Relaxed structures from a DFT study of C at the coincidence interface of Rh(111) with N-terminated WC-type TaN(0001)

They can include metastable forms and reference structures, such as a clean host or a free molecule. Learned potentials proposed many of the starting structures, and made any amorphous part.

A periodic cell (CN52Rh95Ta39), relaxed in r2SCAN with the first 42 atoms held:
187
Lattice="10.7495 0 0 -5.3747 9.3093 0 -5.3747 3.1031 22.7178" pbc="T T T"
Ta 5.364 3.093 19.242
Ta -2.479 3.802 19.221
Ta 3.282 5.258 19.212
Ta -4.564 5.951 19.209
Ta -1.654 6.655 19.212
Ta 1.223 7.398 19.221
Ta -6.622 8.13 19.209
Ta -3.706 8.823 19.209
Ta -0.821 9.541 19.242
Ta -8.687 10.27 19.242
Ta -5.771 10.991 19.212
Ta -2.888 11.704 19.221
Ta 0.41 4.532 19.253
N -2.947 5.473 20.343
N 2.905 6.968 20.343
N -4.964 7.635 20.312
N -4.101 10.463 20.343
N -0.821 3.292 20.441
N 2.099 4.085 20.441
N -5.826 4.811 20.35
N -0.047 6.218 20.441
N -2.087 8.3 20.35
N 0.832 9.041 20.45
N -6.979 9.793 20.35
N -1.27 11.221 20.45
N -9.081 11.952 20.45
Rh 0.444 7.637 22.11
Rh -7.671 12.317 22.11
Rh -2.291 12.259 22.11
Rh 1.814 5.198 22.228
Rh -6.22 5.251 22.236
Rh -3.533 5.37 22.234
Rh -0.868 5.414 22.228
Rh -7.641 7.527 22.234
Rh -2.272 7.739 22.236
Rh -9.038 9.901 22.182
Rh -6.401 9.914 22.236
Rh -3.719 10.006 22.234
Rh -0.965 10.03 22.182
Rh -10.265 12.283 22.182
Rh -5.089 12.293 22.228
Rh -4.964 7.635 22.28
Rh 0.439 1.409 1.688
Rh 3.114 1.428 1.668
Rh 5.781 1.414 1.689
Rh 8.488 1.399 1.681
Rh -0.925 3.725 1.705
Rh 7.129 3.714 1.67
Rh 1.753 3.758 1.703
Rh 4.439 3.765 1.682
Rh -2.297 6.036 1.688
Rh 0.388 6.064 1.704
Rh 3.076 6.098 1.688
Rh 5.766 6.055 1.652
Rh -3.608 8.385 1.653
Rh -0.959 8.385 1.681
Rh 1.726 8.406 1.673
Rh 4.434 8.412 1.653
Rh -4.974 7.604 3.85
Rh -0.947 0.615 3.857
Rh 1.748 0.62 3.859
Rh 4.437 0.633 3.857
Rh 7.116 0.62 3.863
Rh -2.296 2.946 3.878
Rh 0.405 2.948 3.881
Rh 3.097 2.953 3.866
Rh 5.777 2.953 3.861
Rh -3.637 5.28 3.862
Rh -0.945 5.284 3.886
Rh 1.755 5.287 3.884
Rh 4.441 5.279 3.862
Rh -2.287 7.611 3.853
Rh 0.407 7.616 3.871
Rh 3.095 7.609 3.867
Rh -0.948 2.172 6.048
Rh -3.623 6.806 6.048
Rh 4.427 6.824 6.048
Rh -2.279 9.145 6.027
Rh -4.972 9.159 6.04
Rh 1.74 2.162 6.054
Rh 4.433 2.157 6.078
Rh 7.115 2.167 6.072
Rh -2.291 4.478 6.059
Rh 0.404 4.493 6.059
Rh 3.084 4.485 6.066
Rh 5.767 4.484 6.061
Rh -0.948 6.814 6.055
Rh 1.74 6.83 6.069
Rh 0.402 9.157 6.079
Rh 3.086 9.16 6.059
Rh 0.324 1.387 8.232
Rh -0.968 3.716 8.249
Rh -2.267 6.025 8.23
Rh 3.108 5.995 8.243
Rh 5.775 6.021 8.236
Rh -3.68 8.335 8.2
Rh 4.414 8.355 8.233
Rh 3.113 1.426 8.258
Rh 5.791 1.383 8.282
Rh 8.413 1.392 8.27
Rh 1.745 3.646 8.272
Rh 4.447 3.676 8.283
Rh 7.103 3.717 8.275
Rh 0.454 6.027 8.251
Rh -0.848 8.337 8.256
Rh 1.767 8.357 8.289
C -2.274 9.141 9.36
Rh 0.258 2.888 10.419
Rh 1.833 5.072 10.44
Rh 4.494 5.193 10.425
Rh -3.578 5.327 10.415
Rh -0.862 5.308 10.37
Rh 3.119 7.487 10.418
Rh -5.011 7.558 10.401
Rh -6.441 9.87 10.403
Rh 5.802 2.892 10.509
Rh -2.326 3.02 10.533
Rh -2.213 7.616 10.54
Rh -3.783 9.926 10.482
Rh 1.652 9.86 10.477
Rh 3.146 2.776 10.563
Rh 0.527 7.467 10.593
N 4.115 1.965 12.212
N 7.026 2.652 12.198
N -0.82 3.311 12.228
N -0.041 6.276 12.229
N 0.791 9.088 12.184
N 2.09 4.145 12.253
N 4.934 4.854 12.316
N -2.949 5.508 12.304
N 2.914 6.987 12.325
N -2.026 8.383 12.324
N -6.97 9.797 12.309
N -4.117 10.508 12.33
N -4.979 7.658 12.355
Ta 2.491 2.435 13.432
Ta 5.363 3.128 13.415
Ta -2.479 3.823 13.425
Ta 0.396 4.566 13.405
Ta 1.222 7.442 13.429
Ta -3.696 8.842 13.441
Ta -0.821 9.604 13.411
Ta 2.062 10.287 13.409
Ta 3.28 5.285 13.454
Ta -4.554 5.98 13.464
Ta -1.668 6.686 13.451
Ta -6.63 8.157 13.464
Ta -5.777 11.019 13.451
N -3.722 2.633 14.903
N -0.824 3.36 14.917
N 2.056 4.086 14.923
N 4.953 4.781 14.936
N -2.9 5.485 14.935
N -0.013 6.218 14.914
N 2.871 6.951 14.94
N -4.96 7.656 14.946
N -2.071 8.37 14.936
N 0.821 9.095 14.905
N -7.036 9.812 14.932
N -4.121 10.527 14.933
N -1.24 11.25 14.913
Ta 2.482 2.404 16.331
Ta 5.371 3.113 16.331
Ta -2.484 3.823 16.327
Ta 0.409 4.548 16.331
Ta 3.296 5.267 16.333
Ta -4.553 5.971 16.333
Ta -1.658 6.689 16.331
Ta 1.229 7.415 16.329
Ta -6.623 8.133 16.333
Ta -3.717 8.845 16.33
Ta -0.829 9.562 16.326
Ta 2.061 10.278 16.328
Ta -5.786 10.996 16.33
N -0.821 3.348 17.742
N 2.058 4.073 17.743
N 4.951 4.772 17.732
N -2.899 5.475 17.723
N -0.009 6.204 17.743
N 2.873 6.942 17.724
N -4.964 7.645 17.718
N -2.059 8.359 17.73
N -7.035 9.803 17.73
N -4.119 10.518 17.724
N -3.724 2.624 17.752
N 0.816 9.081 17.751
N -1.237 11.229 17.752

A periodic cell (CN52Rh96Ta39), relaxed in r2SCAN with the first 42 atoms held:
188
Lattice="10.7495 0 0 -5.3747 9.3093 0 -5.3747 3.1031 22.7178" pbc="T T T"
Ta 5.364 3.093 19.242
Ta -2.479 3.802 19.221
Ta 3.282 5.258 19.212
Ta -4.564 5.951 19.209
Ta -1.654 6.655 19.212
Ta 1.223 7.398 19.221
Ta -6.622 8.13 19.209
Ta -3.706 8.823 19.209
Ta -0.821 9.541 19.242
Ta -8.687 10.27 19.242
Ta -5.771 10.991 19.212
Ta -2.888 11.704 19.221
Ta 0.41 4.532 19.253
N -2.947 5.473 20.343
N 2.905 6.968 20.343
N -4.964 7.635 20.312
N -4.101 10.463 20.343
N -0.821 3.292 20.441
N 2.099 4.085 20.441
N -5.826 4.811 20.35
N -0.047 6.218 20.441
N -2.087 8.3 20.35
N 0.832 9.041 20.45
N -6.979 9.793 20.35
N -1.27 11.221 20.45
N -9.081 11.952 20.45
Rh 0.444 7.637 22.11
Rh -7.671 12.317 22.11
Rh -2.291 12.259 22.11
Rh 1.814 5.198 22.228
Rh -6.22 5.251 22.236
Rh -3.533 5.37 22.234
Rh -0.868 5.414 22.228
Rh -7.641 7.527 22.234
Rh -2.272 7.739 22.236
Rh -9.038 9.901 22.182
Rh -6.401 9.914 22.236
Rh -3.719 10.006 22.234
Rh -0.965 10.03 22.182
Rh -10.265 12.283 22.182
Rh -5.089 12.293 22.228
Rh -4.964 7.635 22.28
Rh 5.781 6.042 1.635
Rh -3.594 8.373 1.645
Rh 4.448 8.401 1.643
Rh 0.453 1.398 1.677
Rh 3.124 1.415 1.662
Rh 5.791 1.403 1.685
Rh 8.5 1.386 1.671
Rh -0.914 3.715 1.692
Rh 1.767 3.748 1.691
Rh 7.139 3.702 1.662
Rh 4.45 3.754 1.672
Rh -2.286 6.026 1.678
Rh 0.399 6.055 1.694
Rh 3.087 6.089 1.67
Rh -0.947 8.374 1.677
Rh 1.736 8.397 1.664
Rh -0.924 0.591 3.836
Rh 1.772 0.595 3.849
Rh 7.135 0.602 3.847
Rh -2.271 2.924 3.849
Rh 5.797 2.932 3.848
Rh -3.615 5.264 3.844
Rh 4.463 5.263 3.833
Rh -4.949 7.581 3.829
Rh -2.265 7.597 3.848
Rh 3.116 7.587 3.843
Rh 4.453 0.613 3.852
Rh 0.428 2.925 3.858
Rh 3.12 2.933 3.851
Rh -0.925 5.266 3.863
Rh 1.776 5.271 3.857
Rh 0.423 7.601 3.861
Rh -0.917 2.136 6.01
Rh 1.784 2.134 6.028
Rh 7.134 2.137 6.046
Rh -2.264 4.461 6.02
Rh 0.427 4.47 6.024
Rh 3.116 4.472 6.025
Rh 5.786 4.463 6.032
Rh -3.604 6.786 6.023
Rh -0.914 6.798 6.043
Rh 1.771 6.81 6.037
Rh 4.457 6.796 6.015
Rh -4.934 9.107 6.014
Rh 3.112 9.123 6.03
Rh 4.456 2.135 6.069
Rh -2.249 9.117 6.058
Rh 0.428 9.125 6.072
Rh 0.39 1.276 8.145
Rh 3.108 1.319 8.244
Rh 8.47 1.323 8.181
Rh 5.802 1.352 8.246
Rh -0.927 3.683 8.178
Rh 1.809 3.665 8.158
Rh 7.111 3.724 8.179
Rh -2.25 6.03 8.197
Rh 0.498 6.01 8.206
Rh 3.149 5.98 8.215
Rh 5.809 6.012 8.21
Rh -3.598 8.322 8.23
Rh 4.452 8.303 8.203
Rh 4.47 3.652 8.257
Rh -0.886 8.332 8.255
Rh 1.783 8.319 8.26
Rh 0.537 2.747 10.198
Rh -2.421 2.843 10.272
Rh -0.826 5.342 10.327
Rh 1.876 5.071 10.402
Rh 4.522 5.188 10.409
Rh -3.541 5.285 10.408
Rh -4.95 7.536 10.372
Rh 3.149 7.461 10.417
Rh -2.226 7.586 10.438
Rh -6.375 9.829 10.373
Rh -0.915 9.857 10.437
Rh 3.137 2.787 10.49
Rh 5.806 2.917 10.531
Rh -3.676 9.81 10.489
Rh 1.743 9.824 10.474
Rh 0.538 7.488 10.562
C -0.891 3.589 11.127
N 4.101 1.965 12.181
N 7.035 2.683 12.233
N -0.057 6.232 12.25
N 0.821 9.097 12.189
N 2.01 4.178 12.279
N 4.913 4.867 12.318
N -2.944 5.465 12.32
N 2.909 7.007 12.323
N -4.977 7.65 12.338
N -2.102 8.361 12.27
N -6.952 9.856 12.301
N -4.158 10.554 12.294
N -0.826 3.424 12.435
Ta 2.472 2.449 13.422
Ta 5.351 3.133 13.419
Ta 3.267 5.294 13.446
Ta -1.674 6.713 13.433
Ta 1.208 7.445 13.433
Ta -6.627 8.186 13.439
Ta -3.721 8.881 13.43
Ta -0.835 9.59 13.405
Ta 2.06 10.308 13.409
Ta -2.539 3.844 13.529
Ta 0.428 4.618 13.538
Ta -4.555 5.989 13.453
Ta -5.777 11.014 13.522
N -3.747 2.636 14.932
N 2.064 4.096 14.95
N 4.943 4.791 14.936
N -0.017 6.253 14.943
N 2.87 6.964 14.937
N -4.967 7.668 14.937
N -2.072 8.388 14.917
N 0.811 9.105 14.903
N -7.04 9.816 14.94
N -4.126 10.534 14.939
N -1.248 11.248 14.902
N -0.834 3.372 14.974
N -2.915 5.509 14.952
Ta 2.48 2.409 16.333
Ta 5.362 3.118 16.334
Ta 3.297 5.277 16.336
Ta -4.562 5.984 16.332
Ta -1.665 6.704 16.333
Ta 1.227 7.428 16.334
Ta -6.627 8.14 16.329
Ta -3.722 8.852 16.326
Ta -0.835 9.57 16.324
Ta 2.053 10.282 16.334
Ta -2.492 3.832 16.355
Ta 0.406 4.558 16.365
Ta -5.791 11.002 16.351
N 2.062 4.076 17.75
N 4.948 4.778 17.732
N -2.906 5.486 17.729
N 2.873 6.948 17.725
N -4.967 7.651 17.716
N -2.064 8.366 17.728
N -7.04 9.804 17.734
N -4.117 10.52 17.727
N -3.732 2.625 17.758
N -0.824 3.351 17.758
N -0.013 6.216 17.75
N 0.812 9.086 17.753
N -1.241 11.231 17.752

A periodic cell (CN52Rh96Ta39), relaxed in r2SCAN with the first 42 atoms held:
188
Lattice="10.7495 0 0 -5.3747 9.3093 0 -5.3747 3.1031 22.7178" pbc="T T T"
Ta 5.364 3.093 19.242
Ta -2.479 3.802 19.221
Ta 3.282 5.258 19.212
Ta -4.564 5.951 19.209
Ta -1.654 6.655 19.212
Ta 1.223 7.398 19.221
Ta -6.622 8.13 19.209
Ta -3.706 8.823 19.209
Ta -0.821 9.541 19.242
Ta -8.687 10.27 19.242
Ta -5.771 10.991 19.212
Ta -2.888 11.704 19.221
Ta 0.41 4.532 19.253
N -2.947 5.473 20.343
N 2.905 6.968 20.343
N -4.964 7.635 20.312
N -4.101 10.463 20.343
N -0.821 3.292 20.441
N 2.099 4.085 20.441
N -5.826 4.811 20.35
N -0.047 6.218 20.441
N -2.087 8.3 20.35
N 0.832 9.041 20.45
N -6.979 9.793 20.35
N -1.27 11.221 20.45
N -9.081 11.952 20.45
Rh 0.444 7.637 22.11
Rh -7.671 12.317 22.11
Rh -2.291 12.259 22.11
Rh 1.814 5.198 22.228
Rh -6.22 5.251 22.236
Rh -3.533 5.37 22.234
Rh -0.868 5.414 22.228
Rh -7.641 7.527 22.234
Rh -2.272 7.739 22.236
Rh -9.038 9.901 22.182
Rh -6.401 9.914 22.236
Rh -3.719 10.006 22.234
Rh -0.965 10.03 22.182
Rh -10.265 12.283 22.182
Rh -5.089 12.293 22.228
Rh -4.964 7.635 22.28
Rh 0.445 1.425 1.683
Rh 3.116 1.443 1.663
Rh 5.784 1.428 1.678
Rh 8.495 1.413 1.672
Rh -0.918 3.742 1.691
Rh 7.131 3.731 1.663
Rh 1.757 3.776 1.691
Rh 4.441 3.784 1.673
Rh -2.298 6.053 1.683
Rh 0.39 6.075 1.691
Rh 3.082 6.115 1.683
Rh 5.769 6.073 1.651
Rh -3.605 8.402 1.65
Rh -0.959 8.396 1.673
Rh 1.73 8.419 1.663
Rh 4.44 8.428 1.651
Rh 7.128 0.648 3.837
Rh 4.436 0.655 3.837
Rh -2.271 2.98 3.84
Rh 3.092 2.986 3.84
Rh 5.787 2.983 3.837
Rh 0.407 7.627 3.84
Rh -0.936 0.643 3.851
Rh 1.754 0.645 3.859
Rh 0.413 2.973 3.873
Rh -3.629 5.31 3.86
Rh -0.942 5.307 3.874
Rh 1.757 5.314 3.873
Rh 4.449 5.31 3.852
Rh -4.965 7.634 3.852
Rh -2.285 7.64 3.852
Rh 3.103 7.638 3.859
Rh -0.929 2.208 6.045
Rh 1.759 2.208 6.049
Rh 4.407 2.224 6
Rh 7.16 2.223 5.999
Rh -2.28 4.523 6.05
Rh 3.089 4.534 6.045
Rh -3.627 6.848 6.043
Rh -0.935 6.851 6.045
Rh 1.745 6.863 6.048
Rh 4.432 6.867 6.042
Rh 0.408 9.148 6
Rh -4.955 9.188 6.042
Rh 0.408 4.531 6.06
Rh 5.773 4.519 6.058
Rh -2.264 9.184 6.058
Rh 3.09 9.201 6.057
Rh 5.783 1.428 7.98
Rh 0.381 1.419 8.223
Rh 1.746 3.717 8.238
Rh -0.967 3.779 8.239
Rh -2.274 6.111 8.224
Rh 0.444 6.097 8.238
Rh 3.116 6.065 8.223
Rh 5.782 6.079 8.224
Rh -3.62 8.412 8.224
Rh 4.436 8.412 8.223
Rh 3.08 1.417 8.269
Rh 8.458 1.446 8.257
Rh 4.429 3.737 8.259
Rh 7.123 3.775 8.268
Rh -0.914 8.413 8.258
Rh 1.77 8.403 8.268
C 5.784 1.429 9.808
Rh 0.293 2.988 10.395
Rh 1.799 5.205 10.392
Rh 4.456 5.293 10.408
Rh -3.559 5.393 10.421
Rh -0.874 5.4 10.394
Rh 3.137 7.535 10.42
Rh -4.967 7.635 10.38
Rh -2.276 7.659 10.408
Rh -6.333 9.951 10.408
Rh -3.731 9.975 10.419
Rh 2.98 2.934 10.529
Rh -2.266 3.099 10.526
Rh 0.504 7.558 10.525
Rh 5.802 3.111 10.645
Rh -1.06 9.916 10.645
Rh 1.855 9.876 10.643
N -0.822 3.278 12.22
N 2.114 4.09 12.22
N -0.058 6.227 12.22
N 4.108 1.907 12.278
N 7.039 2.642 12.277
N 4.949 4.814 12.292
N -2.946 5.477 12.317
N 2.908 6.966 12.317
N -4.964 7.635 12.345
N -2.104 8.32 12.293
N 0.835 9.046 12.277
N -6.987 9.769 12.294
N -4.104 10.461 12.317
Ta 2.482 2.401 13.448
Ta -2.469 3.804 13.447
Ta 0.411 4.532 13.395
Ta 3.285 5.254 13.442
Ta -1.651 6.659 13.443
Ta 1.221 7.39 13.448
Ta -5.775 10.992 13.443
Ta 5.364 3.096 13.461
Ta -4.561 5.949 13.453
Ta -6.626 8.129 13.454
Ta -3.705 8.827 13.454
Ta -0.822 9.539 13.461
Ta 2.066 10.27 13.461
N -3.723 2.616 14.935
N -0.818 3.337 14.919
N 2.06 4.065 14.919
N 4.953 4.763 14.935
N -2.895 5.466 14.937
N -0.011 6.194 14.919
N 2.872 6.928 14.937
N -4.964 7.635 14.943
N -2.061 8.351 14.936
N 0.818 9.07 14.935
N -7.036 9.791 14.936
N -4.12 10.511 14.937
N -1.238 11.219 14.935
Ta 2.481 2.389 16.336
Ta 5.372 3.098 16.347
Ta -2.481 3.81 16.336
Ta 0.411 4.532 16.329
Ta 3.297 5.252 16.331
Ta -4.553 5.958 16.331
Ta -1.656 6.672 16.331
Ta 1.231 7.396 16.336
Ta -6.622 8.117 16.331
Ta -3.718 8.829 16.331
Ta -0.829 9.545 16.347
Ta 2.063 10.261 16.347
Ta -5.784 10.981 16.331
N -0.818 3.338 17.743
N 2.059 4.065 17.743
N 4.951 4.766 17.733
N -2.9 5.467 17.725
N -0.009 6.192 17.743
N 2.876 6.931 17.725
N -4.964 7.635 17.717
N -2.062 8.346 17.733
N -7.031 9.792 17.733
N -4.119 10.507 17.725
N -3.722 2.616 17.759
N 0.818 9.068 17.759
N -1.239 11.22 17.759

A periodic cell (CN52Rh95Ta39), relaxed in r2SCAN with the first 42 atoms held:
187
Lattice="10.7495 0 0 -5.3747 9.3093 0 -5.3747 3.1031 22.7178" pbc="T T T"
Ta 5.364 3.093 19.242
Ta -2.479 3.802 19.221
Ta 3.282 5.258 19.212
Ta -4.564 5.951 19.209
Ta -1.654 6.655 19.212
Ta 1.223 7.398 19.221
Ta -6.622 8.13 19.209
Ta -3.706 8.823 19.209
Ta -0.821 9.541 19.242
Ta -8.687 10.27 19.242
Ta -5.771 10.991 19.212
Ta -2.888 11.704 19.221
Ta 0.41 4.532 19.253
N -2.947 5.473 20.343
N 2.905 6.968 20.343
N -4.964 7.635 20.312
N -4.101 10.463 20.343
N -0.821 3.292 20.441
N 2.099 4.085 20.441
N -5.826 4.811 20.35
N -0.047 6.218 20.441
N -2.087 8.3 20.35
N 0.832 9.041 20.45
N -6.979 9.793 20.35
N -1.27 11.221 20.45
N -9.081 11.952 20.45
Rh 0.444 7.637 22.11
Rh -7.671 12.317 22.11
Rh -2.291 12.259 22.11
Rh 1.814 5.198 22.228
Rh -6.22 5.251 22.236
Rh -3.533 5.37 22.234
Rh -0.868 5.414 22.228
Rh -7.641 7.527 22.234
Rh -2.272 7.739 22.236
Rh -9.038 9.901 22.182
Rh -6.401 9.914 22.236
Rh -3.719 10.006 22.234
Rh -0.965 10.03 22.182
Rh -10.265 12.283 22.182
Rh -5.089 12.293 22.228
Rh -4.964 7.635 22.28
Rh 0.453 1.47 1.69
Rh 3.128 1.492 1.68
Rh 5.793 1.469 1.692
Rh 8.499 1.456 1.684
Rh -0.916 3.783 1.702
Rh 1.769 3.815 1.701
Rh 4.453 3.823 1.681
Rh 7.137 3.771 1.673
Rh -2.291 6.098 1.689
Rh 0.399 6.118 1.698
Rh 5.78 6.12 1.658
Rh 3.091 6.155 1.685
Rh -0.95 8.442 1.681
Rh -3.595 8.454 1.658
Rh 1.74 8.46 1.666
Rh 4.449 8.473 1.654
Rh -0.927 0.725 3.862
Rh 1.759 0.729 3.883
Rh 4.455 0.732 3.863
Rh 7.14 0.725 3.857
Rh -2.272 3.05 3.876
Rh 0.421 3.051 3.879
Rh 3.122 3.057 3.875
Rh 5.804 3.051 3.864
Rh -3.612 5.38 3.869
Rh -0.928 5.38 3.878
Rh 1.774 5.385 3.875
Rh 4.469 5.381 3.858
Rh -4.951 7.708 3.857
Rh -2.268 7.715 3.858
Rh 0.424 7.714 3.858
Rh 3.121 7.714 3.862
Rh -3.604 6.96 6.038
Rh -0.914 6.97 6.041
Rh 1.777 6.966 6.028
Rh -0.913 2.314 6.062
Rh 1.784 2.315 6.06
Rh 4.466 2.304 6.081
Rh 7.147 2.303 6.086
Rh -2.261 4.629 6.072
Rh 0.439 4.634 6.064
Rh 3.115 4.628 6.054
Rh 5.797 4.63 6.069
Rh 4.455 6.971 6.055
Rh -4.942 9.299 6.056
Rh -2.254 9.293 6.051
Rh 0.423 9.288 6.062
Rh 3.122 9.293 6.059
Rh 0.409 1.582 8.248
Rh 0.428 6.217 8.223
Rh 5.846 6.213 8.234
Rh -2.232 6.254 8.239
Rh -3.603 8.552 8.223
Rh -0.924 8.589 8.246
Rh 3.099 1.566 8.269
Rh 5.815 1.555 8.267
Rh 8.507 1.585 8.278
Rh 4.464 3.845 8.275
Rh -0.928 3.924 8.271
Rh 1.77 3.878 8.281
Rh 7.16 3.894 8.271
Rh 3.226 6.188 8.254
Rh 1.833 8.627 8.253
Rh 4.499 8.558 8.261
C 1.82 7.037 9.378
Rh 0.356 3.213 10.437
Rh 4.656 5.34 10.422
Rh -3.503 5.511 10.429
Rh -0.824 5.597 10.45
Rh -4.943 7.753 10.372
Rh -2.256 7.867 10.396
Rh -6.313 10.089 10.437
Rh -3.689 10.123 10.405
Rh 5.876 3.09 10.478
Rh 2.978 3.158 10.521
Rh 0.452 7.938 10.534
Rh -0.975 10.201 10.493
Rh 1.819 10.163 10.474
Rh -2.216 3.217 10.552
Rh 2.112 5.712 10.742
N 4.125 1.85 12.248
N 7.02 2.571 12.187
N -0.841 3.236 12.215
N 0.811 8.986 12.232
N -7.038 9.692 12.239
N 2.097 3.967 12.253
N 4.921 4.764 12.312
N -2.958 5.442 12.322
N -0.095 6.089 12.273
N 2.873 6.828 12.288
N -4.989 7.577 12.323
N -2.123 8.248 12.329
N -4.103 10.409 12.319
Ta 2.48 2.326 13.45
Ta 5.368 3.046 13.423
Ta -2.498 3.744 13.429
Ta 0.398 4.447 13.431
Ta 1.209 7.316 13.423
Ta -6.665 8.059 13.408
Ta -0.837 9.482 13.421
Ta 2.049 10.204 13.41
Ta -5.802 10.914 13.418
Ta 3.264 5.189 13.469
Ta -4.585 5.902 13.452
Ta -1.672 6.597 13.455
Ta -3.743 8.77 13.456
N -3.734 2.575 14.903
N -0.838 3.286 14.912
N 2.046 4.008 14.937
N 4.943 4.724 14.937
N -2.909 5.427 14.936
N -0.019 6.146 14.929
N 2.855 6.88 14.933
N -4.985 7.595 14.932
N -2.073 8.31 14.936
N 0.806 9.024 14.909
N -7.056 9.742 14.909
N -4.14 10.461 14.933
N -1.24 11.177 14.918
Ta 2.473 2.353 16.335
Ta 5.365 3.066 16.332
Ta -2.491 3.777 16.329
Ta 0.4 4.496 16.337
Ta 3.288 5.218 16.337
Ta -4.563 5.927 16.329
Ta -1.665 6.641 16.333
Ta 1.221 7.365 16.329
Ta -6.635 8.085 16.317
Ta -3.729 8.797 16.329
Ta -0.835 9.514 16.332
Ta 2.053 10.229 16.325
Ta -5.798 10.944 16.322
N -0.828 3.315 17.742
N 2.053 4.043 17.746
N 4.947 4.743 17.732
N -2.907 5.446 17.724
N -0.013 6.174 17.745
N 2.869 6.913 17.723
N -4.974 7.614 17.714
N -2.067 8.329 17.731
N -7.041 9.77 17.724
N -4.128 10.485 17.723
N -3.728 2.594 17.752
N 0.812 9.051 17.752
N -1.241 11.2 17.754
